Relaxed structures from a DFT study of Sb on Si's site at the Frank partial of interstitial type in Si (Fd-3m)

They can include metastable forms and reference structures, such as a clean host or a free molecule. Learned potentials proposed many of the starting structures, and made any amorphous part.

The defect in the dipole's cell (SbSi623, charge -1), relaxed in r2SCAN:
624
Lattice="20.0514 -20.3168 -0.0005 20.2121 20.3168 -0.0013 0 0 15.3992" pbc="T T T"
Si 25.351 -12.393 0.019
Si 18.632 -9.754 0.018
Si 14.098 -9.144 0.003
Si 20.883 -9.013 0.038
Si 14.129 -6.753 0.042
Si 25.563 6.769 0.04
Si 18.809 9.019 0.037
Si 25.599 9.161 0.001
Si 21.061 9.764 0.016
Si 14.345 12.396 0.019
Si 25.367 -10.05 0.057
Si 27.654 -9.521 0.1
Si 27.651 -7.139 0.117
Si 20.908 -6.662 0.078
Si 29.917 -6.555 0.126
Si 23.187 -5.98 0.098
Si 16.36 -5.887 0.066
Si 23.225 -3.606 0.138
Si 16.379 -3.509 0.117
Si 11.806 -2.8 0.118
Si 18.653 -2.735 0.127
Si 21.03 2.744 0.126
Si 27.867 2.811 0.113
Si 23.304 3.52 0.116
Si 16.452 3.608 0.138
Si 23.331 5.9 0.065
Si 16.499 5.983 0.098
Si 9.775 6.563 0.13
Si 18.779 6.669 0.077
Si 12.04 7.145 0.117
Si 12.04 9.527 0.1
Si 14.326 10.054 0.057
Si 29.93 -4.152 0.173
Si 25.508 -2.901 0.167
Si 18.704 -0.365 0.191
Si 20.974 0.374 0.189
Si 14.166 2.901 0.166
Si 9.755 4.167 0.175
Si 25.463 -0.483 0.283
Si 14.177 0.483 0.28
Si 11.92 -0.288 0.423
Si 27.706 0.296 0.423
Si 8.308 -1.341 1.471
Si 6.02 -1.139 1.597
Si 33.747 1.151 1.618
Si 19.748 -19.146 1.747
Si 33.774 -1.111 1.703
Si 5.957 1.123 1.654
Si 31.488 1.457 1.679
Si 3.848 1.954 1.738
Si 37.813 1.986 1.73
Si 22.097 18.344 1.729
Si 19.95 19.158 1.749
Si 17.547 -15.987 1.836
Si 6.407 -4.777 1.838
Si 8.521 -3.636 1.84
Si 35.878 -1.951 1.753
Si 33.299 4.818 1.844
Si 22.146 16.001 1.833
Si 24.113 -16.062 1.868
Si 19.745 -15.2 1.853
Si 26.437 -13.252 1.943
Si 13.058 -13.175 1.87
Si 19.739 -12.868 1.897
Si 15.245 -12.212 1.889
Si 21.977 -12.144 1.918
Si 15.254 -9.854 1.926
Si 10.799 -9.56 1.89
Si 17.485 -9.01 1.946
Si 10.87 -7.189 1.885
Si 33.342 -4.75 1.907
Si 35.637 -4.251 1.869
Si 31.164 3.738 1.866
Si 6.358 4.739 1.896
Si 28.822 7.207 1.884
Si 22.21 9.024 1.944
Si 28.899 9.58 1.887
Si 24.442 9.874 1.923
Si 17.718 12.153 1.917
Si 24.455 12.233 1.884
Si 19.954 12.879 1.895
Si 13.259 13.244 1.948
Si 26.639 13.212 1.864
Si 19.95 15.211 1.851
Si 28.738 -10.44 2.029
Si 21.999 -9.809 1.96
Si 24.277 -9.185 1.984
Si 31.002 -7.491 2.037
Si 24.299 -6.822 2.019
Si 17.507 -6.649 1.987
Si 26.581 -6.205 2.045
Si 12.976 -6.01 1.97
Si 19.769 -5.883 2.006
Si 12.975 -3.58 2.034
Si 19.802 -3.52 2.048
Si 15.228 -2.723 2.049
Si 24.454 2.733 2.048
Si 19.881 3.529 2.047
Si 26.706 3.593 2.033
Si 19.921 5.892 2.005
Si 26.718 6.024 1.967
Si 13.108 6.212 2.045
Si 22.183 6.661 1.986
Si 15.39 6.828 2.019
Si 8.69 7.498 2.04
Si 15.416 9.19 1.984
Si 17.693 9.817 1.959
Si 10.953 10.445 2.028
Si 26.614 -3.798 2.08
Si 28.894 -3.149 2.135
Si 22.087 -2.795 2.067
Si 22.103 -0.42 2.125
Si 17.568 0.427 2.123
Si 17.595 2.802 2.066
Si 10.791 3.159 2.135
Si 13.069 3.805 2.082
Si 15.306 -0.331 2.177
Si 24.36 0.342 2.185
Si 28.794 -0.71 2.418
Si 10.881 0.723 2.423
Si 8.832 -0.068 3.333
Si 30.838 0.061 3.386
Si 5.045 -1.934 3.543
Si 32.531 -1.592 3.592
Si 2.89 -1.164 3.645
Si 7.158 1.595 3.573
Si 34.685 1.956 3.573
Si 20.761 -18.343 3.678
Si 36.868 -1.14 3.676
Si 2.847 1.151 3.661
Si 36.832 1.174 3.657
Si 18.949 18.351 3.684
Si 20.823 -15.999 3.774
Si 23.041 -15.263 3.795
Si 16.453 -15.216 3.769
Si 16.41 -12.893 3.81
Si 23.07 -12.949 3.84
Si 18.628 -12.094 3.826
Si 11.944 -10.215 3.818
Si 9.72 -6.537 3.8
Si 5.201 -4.224 3.753
Si 9.746 -4.151 3.787
Si 32.249 -3.88 3.819
Si 7.443 3.881 3.817
Si 29.923 4.194 3.812
Si 34.494 4.245 3.76
Si 29.968 6.575 3.809
Si 32.094 7.741 3.799
Si 27.752 10.237 3.814
Si 21.069 12.106 3.824
Si 27.811 12.601 3.793
Si 23.285 12.909 3.805
Si 16.626 12.955 3.84
Si 23.244 15.233 3.763
Si 16.656 15.269 3.798
Si 18.874 16.008 3.773
Si 25.351 -12.393 3.869
Si 25.366 -10.05 3.907
Si 18.633 -9.753 3.868
Si 14.098 -9.144 3.854
Si 20.885 -9.011 3.888
Si 14.128 -6.753 3.892
Si 20.911 -6.66 3.927
Si 23.191 -5.976 3.948
Si 16.36 -5.887 3.916
Si 23.332 5.9 3.914
Si 16.499 5.983 3.948
Si 18.778 6.669 3.926
Si 25.564 6.768 3.889
Si 18.809 9.02 3.887
Si 25.599 9.161 3.85
Si 12.039 9.527 3.95
Si 21.06 9.764 3.865
Si 14.327 10.052 3.908
Si 14.346 12.393 3.874
Si 27.652 -9.521 3.95
Si 27.65 -7.14 3.966
Si 29.915 -6.558 3.977
Si 29.934 -4.161 4.023
Si 23.232 -3.602 3.987
Si 16.379 -3.509 3.967
Si 25.518 -2.894 4.015
Si 11.805 -2.8 3.968
Si 18.653 -2.735 3.977
Si 18.702 -0.365 4.042
Si 20.972 0.374 4.042
Si 21.031 2.745 3.976
Si 27.878 2.817 3.967
Si 14.165 2.901 4.016
Si 23.305 3.521 3.966
Si 16.451 3.608 3.988
Si 9.756 4.167 4.025
Si 9.775 6.563 3.98
Si 12.04 7.146 3.967
Si 25.502 -0.476 4.128
Si 14.176 0.482 4.129
Si 11.919 -0.288 4.273
Si 27.758 0.304 4.272
Si 8.309 -1.34 5.32
Si 31.384 1.359 5.345
Si 6.022 -1.139 5.445
Si 33.74 -1.112 5.514
Si 5.958 1.122 5.503
Si 33.673 1.149 5.452
Si 19.759 -19.147 5.604
Si 35.85 -1.946 5.59
Si 3.848 1.954 5.586
Si 37.828 1.987 5.592
Si 22.102 18.343 5.583
Si 19.957 19.157 5.604
Si 24.113 -16.062 5.717
Si 17.55 -15.987 5.688
Si 19.747 -15.199 5.704
Si 13.053 -13.192 5.719
Si 19.741 -12.867 5.747
Si 15.239 -12.218 5.738
Si 10.798 -9.558 5.742
Si 10.869 -7.187 5.736
Si 6.407 -4.777 5.687
Si 33.336 -4.734 5.747
Si 35.632 -4.247 5.717
Si 8.521 -3.636 5.689
Si 31.166 3.659 5.696
Si 6.358 4.739 5.746
Si 33.283 4.795 5.691
Si 28.817 7.219 5.742
Si 28.895 9.588 5.742
Si 24.455 12.234 5.734
Si 19.955 12.877 5.746
Si 26.639 13.212 5.713
Si 19.951 15.209 5.702
Si 22.148 16 5.683
Si 26.437 -13.252 5.793
Si 21.978 -12.144 5.768
Si 15.252 -9.859 5.775
Si 22 -9.809 5.81
Si 24.277 -9.185 5.834
Si 17.484 -9.012 5.796
Si 17.507 -6.65 5.837
Si 12.975 -6.01 5.82
Si 26.716 6.028 5.819
Si 22.183 6.661 5.835
Si 22.21 9.024 5.793
Si 15.417 9.189 5.835
Si 17.694 9.816 5.809
Si 24.442 9.874 5.772
Si 17.718 12.152 5.768
Si 13.255 13.256 5.794
Si 28.738 -10.44 5.878
Si 31.001 -7.493 5.887
Si 24.3 -6.822 5.869
Si 26.581 -6.205 5.894
Si 19.77 -5.883 5.855
Si 26.617 -3.799 5.928
Si 12.974 -3.58 5.884
Si 19.803 -3.52 5.897
Si 22.089 -2.793 5.914
Si 15.227 -2.723 5.899
Si 24.457 2.735 5.897
Si 17.594 2.802 5.916
Si 19.881 3.529 5.896
Si 26.708 3.597 5.882
Si 13.069 3.805 5.931
Si 19.92 5.892 5.854
Si 13.108 6.211 5.895
Si 15.39 6.827 5.87
Si 8.691 7.498 5.889
Si 10.954 10.445 5.878
Si 28.895 -3.151 5.981
Si 22.113 -0.419 5.97
Si 15.304 -0.331 6.027
Si 24.375 0.342 6.024
Si 17.566 0.427 5.973
Si 10.791 3.159 5.984
Si 28.804 -0.713 6.27
Si 10.88 0.723 6.273
Si 8.832 -0.069 7.183
Si 30.855 0.073 7.191
Si 5.051 -1.935 7.394
Si 32.534 -1.587 7.429
Si 7.157 1.594 7.423
Si 34.652 1.948 7.396
Si 20.772 -18.342 7.53
Si 2.898 -1.164 7.495
Si 36.849 -1.141 7.513
Si 2.855 1.151 7.513
Si 36.807 1.174 7.495
Si 18.936 18.352 7.528
Si 20.825 -15.999 7.624
Si 23.043 -15.263 7.645
Si 16.449 -15.219 7.617
Si 5.203 -4.226 7.604
Si 9.745 -4.15 7.638
Si 29.937 4.173 7.641
Si 34.49 4.239 7.605
Si 32.094 7.736 7.646
Si 27.809 12.606 7.645
Si 23.246 15.232 7.613
Si 16.654 15.27 7.645
Si 18.872 16.009 7.622
Si 16.408 -12.896 7.659
Si 23.07 -12.949 7.69
Si 25.351 -12.393 7.719
Si 18.626 -12.095 7.676
Si 11.945 -10.219 7.667
Si 18.632 -9.754 7.717
Si 14.097 -9.146 7.703
Si 20.884 -9.011 7.737
Si 14.128 -6.755 7.742
Si 9.719 -6.535 7.651
Si 32.248 -3.874 7.667
Si 7.442 3.881 7.667
Si 29.973 6.56 7.651
Si 25.562 6.771 7.739
Si 18.81 9.019 7.737
Si 25.597 9.164 7.701
Si 21.061 9.764 7.716
Si 27.748 10.244 7.666
Si 21.07 12.105 7.674
Si 14.343 12.398 7.718
Si 23.286 12.908 7.655
Si 16.624 12.956 7.689
Si 25.366 -10.05 7.756
Si 27.652 -9.522 7.799
Si 27.65 -7.141 7.814
Si 20.91 -6.661 7.777
Si 29.915 -6.559 7.826
Si 23.19 -5.977 7.796
Si 16.36 -5.888 7.765
Si 23.232 -3.602 7.835
Si 16.378 -3.51 7.816
Si 11.805 -2.8 7.818
Si 18.653 -2.736 7.826
Si 21.03 2.745 7.825
Si 27.881 2.817 7.814
Si 23.305 3.522 7.814
Si 16.451 3.608 7.838
Si 23.33 5.901 7.764
Si 16.499 5.982 7.797
Si 9.775 6.563 7.829
Si 18.779 6.668 7.776
Si 12.04 7.145 7.816
Si 12.04 9.526 7.799
Si 14.325 10.055 7.756
Si 29.934 -4.162 7.867
Si 25.517 -2.894 7.861
Si 18.703 -0.365 7.889
Si 20.973 0.374 7.885
Si 14.165 2.901 7.866
Si 9.755 4.167 7.875
Si 25.502 -0.476 7.974
Si 14.176 0.483 7.979
Si 11.919 -0.288 8.123
Si 27.757 0.305 8.11
Si 8.309 -1.34 9.172
Si 31.388 1.36 9.159
Si 6.022 -1.139 9.298
Si 33.675 1.151 9.297
Si 19.753 -19.147 9.447
Si 35.85 -1.947 9.437
Si 33.74 -1.111 9.354
Si 5.96 1.122 9.355
Si 3.85 1.954 9.439
Si 37.82 1.986 9.426
Si 22.102 18.343 9.427
Si 19.956 19.157 9.444
Si 17.549 -15.988 9.534
Si 6.407 -4.777 9.539
Si 8.521 -3.636 9.54
Si 31.165 3.656 9.541
Si 33.282 4.793 9.537
Si 19.951 15.21 9.55
Si 22.148 16 9.532
Si 24.113 -16.062 9.568
Si 19.746 -15.2 9.553
Si 26.437 -13.252 9.643
Si 13.053 -13.194 9.567
Si 19.74 -12.868 9.596
Si 15.238 -12.219 9.587
Si 21.977 -12.145 9.618
Si 15.252 -9.86 9.625
Si 10.798 -9.559 9.59
Si 17.483 -9.013 9.645
Si 10.87 -7.188 9.585
Si 33.335 -4.735 9.593
Si 35.632 -4.247 9.566
Si 6.359 4.739 9.596
Si 28.818 7.215 9.582
Si 22.21 9.024 9.644
Si 28.896 9.585 9.588
Si 24.442 9.874 9.623
Si 17.718 12.152 9.616
Si 24.455 12.234 9.585
Si 19.955 12.878 9.594
Si 26.639 13.213 9.566
Si 13.255 13.255 9.642
Si 28.737 -10.441 9.727
Si 21.998 -9.81 9.659
Si 24.276 -9.186 9.683
Si 31.001 -7.495 9.734
Si 24.297 -6.824 9.718
Si 17.506 -6.651 9.686
Si 26.579 -6.208 9.742
Si 12.975 -6.01 9.67
Si 19.768 -5.884 9.705
Si 12.974 -3.58 9.733
Si 19.801 -3.521 9.746
Si 15.228 -2.723 9.748
Si 24.454 2.735 9.745
Si 19.881 3.529 9.746
Si 26.705 3.599 9.724
Si 19.92 5.892 9.705
Si 26.716 6.029 9.666
Si 13.108 6.211 9.745
Si 22.183 6.661 9.686
Si 15.39 6.827 9.718
Si 8.69 7.497 9.739
Si 15.417 9.189 9.682
Si 17.694 9.816 9.658
Si 10.954 10.443 9.727
Si 26.611 -3.803 9.775
Si 28.89 -3.156 9.823
Si 22.086 -2.795 9.762
Si 22.104 -0.421 9.817
Si 17.568 0.427 9.822
Si 17.595 2.802 9.765
Si 10.791 3.159 9.835
Si 13.069 3.805 9.781
Si 15.305 -0.331 9.876
Si 24.362 0.342 9.864
Si 28.791 -0.717 10.102
Si 10.881 0.723 10.123
Si 8.833 -0.068 11.034
Si 30.851 0.06 10.994
Si 5.045 -1.934 11.244
Si 34.668 1.95 11.234
Si 32.53 -1.596 11.266
Si 2.89 -1.164 11.345
Si 36.82 1.174 11.341
Si 7.159 1.595 11.274
Si 20.763 -18.343 11.378
Si 36.866 -1.14 11.351
Si 2.848 1.151 11.362
Si 18.948 18.351 11.373
Si 20.823 -16 11.473
Si 23.041 -15.264 11.495
Si 16.451 -15.219 11.465
Si 16.408 -12.896 11.507
Si 23.069 -12.95 11.54
Si 18.626 -12.096 11.525
Si 11.945 -10.216 11.516
Si 9.72 -6.537 11.501
Si 5.201 -4.224 11.454
Si 9.747 -4.151 11.488
Si 32.246 -3.882 11.515
Si 7.443 3.881 11.518
Si 29.929 4.185 11.48
Si 34.492 4.24 11.45
Si 29.97 6.568 11.496
Si 32.093 7.739 11.493
Si 27.752 10.237 11.516
Si 21.069 12.106 11.524
Si 27.811 12.601 11.495
Si 23.285 12.909 11.506
Si 16.626 12.955 11.538
Si 23.244 15.233 11.463
Si 16.656 15.269 11.491
Si 18.874 16.008 11.47
Si 25.35 -12.395 11.568
Si 25.365 -10.052 11.606
Si 18.632 -9.755 11.567
Si 27.651 -9.524 11.649
Si 14.097 -9.144 11.552
Si 20.883 -9.013 11.587
Si 14.129 -6.754 11.591
Si 20.908 -6.662 11.626
Si 23.187 -5.98 11.646
Si 16.36 -5.888 11.615
Si 23.331 5.9 11.614
Si 16.499 5.983 11.647
Si 18.778 6.669 11.626
Si 25.563 6.769 11.589
Si 18.809 9.019 11.587
Si 25.599 9.162 11.551
Si 12.04 9.527 11.649
Si 21.06 9.764 11.566
Si 14.327 10.052 11.604
Si 14.346 12.393 11.563
Si 27.647 -7.144 11.663
Si 29.913 -6.566 11.673
Si 29.931 -4.17 11.706
Si 23.225 -3.605 11.685
Si 16.379 -3.509 11.666
Si 25.51 -2.901 11.707
Si 11.806 -2.8 11.668
Si 18.653 -2.736 11.676
Si 18.703 -0.365 11.739
Si 20.973 0.374 11.736
Si 21.03 2.745 11.675
Si 27.871 2.827 11.661
Si 14.166 2.901 11.716
Si 23.304 3.521 11.663
Si 16.452 3.608 11.688
Si 9.756 4.167 11.725
Si 9.775 6.563 11.679
Si 12.04 7.145 11.667
Si 25.475 -0.483 11.815
Si 14.177 0.483 11.829
Si 27.716 0.314 11.916
Si 11.92 -0.288 11.973
Si 31.427 1.429 12.886
Si 8.308 -1.341 13.021
Si 6.021 -1.139 13.146
Si 33.695 1.149 13.135
Si 33.769 -1.114 13.169
Si 5.957 1.123 13.203
Si 19.751 -19.147 13.299
Si 35.875 -1.95 13.275
Si 3.848 1.954 13.287
Si 37.817 1.986 13.28
Si 22.097 18.344 13.28
Si 19.95 19.158 13.298
Si 24.113 -16.062 13.417
Si 17.547 -15.988 13.385
Si 19.745 -15.201 13.403
Si 13.055 -13.183 13.415
Si 19.739 -12.869 13.446
Si 15.241 -12.215 13.436
Si 10.798 -9.56 13.44
Si 10.871 -7.189 13.436
Si 6.407 -4.777 13.388
Si 33.341 -4.75 13.433
Si 35.636 -4.249 13.413
Si 8.522 -3.636 13.39
Si 31.166 3.693 13.382
Si 6.358 4.739 13.446
Si 33.29 4.807 13.382
Si 28.821 7.207 13.435
Si 28.899 9.579 13.441
Si 24.455 12.233 13.434
Si 19.954 12.879 13.445
Si 26.64 13.212 13.415
Si 19.95 15.211 13.401
Si 22.146 16.001 13.382
Si 26.437 -13.252 13.492
Si 21.976 -12.146 13.468
Si 15.253 -9.857 13.474
Si 21.997 -9.812 13.509
Si 24.274 -9.19 13.533
Si 17.484 -9.012 13.495
Si 17.507 -6.65 13.536
Si 12.976 -6.009 13.52
Si 26.717 6.026 13.518
Si 22.183 6.661 13.535
Si 22.21 9.024 13.494
Si 15.416 9.19 13.533
Si 17.693 9.817 13.509
Si 24.442 9.873 13.473
Si 17.718 12.152 13.466
Si 13.258 13.244 13.487
Si 28.737 -10.44 13.578
Si 31.002 -7.493 13.585
Si 24.292 -6.828 13.568
Si 26.574 -6.218 13.593
Si 19.769 -5.883 13.555
Si 26.593 -3.814 13.626
Si 12.975 -3.58 13.583
Si 19.801 -3.52 13.597
Si 22.086 -2.795 13.614
Si 15.228 -2.723 13.598
Si 24.452 2.734 13.596
Si 17.595 2.802 13.615
Si 19.881 3.528 13.596
Si 26.702 3.597 13.579
Si 13.07 3.805 13.631
Si 19.921 5.892 13.554
Si 13.108 6.211 13.595
Si 15.39 6.828 13.569
Si 8.69 7.497 13.589
Si 10.954 10.444 13.578
Si 28.877 -3.189 13.665
Si 22.105 -0.42 13.669
Si 15.306 -0.331 13.726
Si 24.363 0.342 13.72
Si 17.568 0.427 13.672
Si 10.791 3.159 13.684
Si 28.612 -0.769 13.915
Si 10.881 0.723 13.973
Si 8.832 -0.068 14.883
Sb 30.841 0.077 14.937
Si 5.046 -1.934 15.093
Si 32.709 -1.686 15.136
Si 7.157 1.595 15.123
Si 34.651 1.962 15.087
Si 20.764 -18.343 15.228
Si 2.892 -1.163 15.195
Si 36.847 -1.139 15.212
Si 2.85 1.151 15.211
Si 36.805 1.177 15.192
Si 18.934 18.355 15.228
Si 20.824 -15.999 15.323
Si 23.042 -15.263 15.345
Si 16.45 -15.218 15.316
Si 5.202 -4.224 15.303
Si 9.747 -4.151 15.337
Si 29.931 4.158 15.339
Si 34.486 4.251 15.302
Si 29.975 6.552 15.349
Si 32.095 7.736 15.345
Si 27.811 12.602 15.344
Si 23.244 15.233 15.313
Si 16.655 15.27 15.343
Si 18.872 16.011 15.321
Si 16.408 -12.894 15.358
Si 23.07 -12.949 15.39
Si 18.626 -12.095 15.375
Si 11.945 -10.218 15.366
Si 9.72 -6.537 15.35
Si 32.256 -3.931 15.369
Si 7.443 3.881 15.367
Si 27.751 10.239 15.364
Si 21.069 12.106 15.373
Si 23.285 12.909 15.355
Si 16.625 12.956 15.388
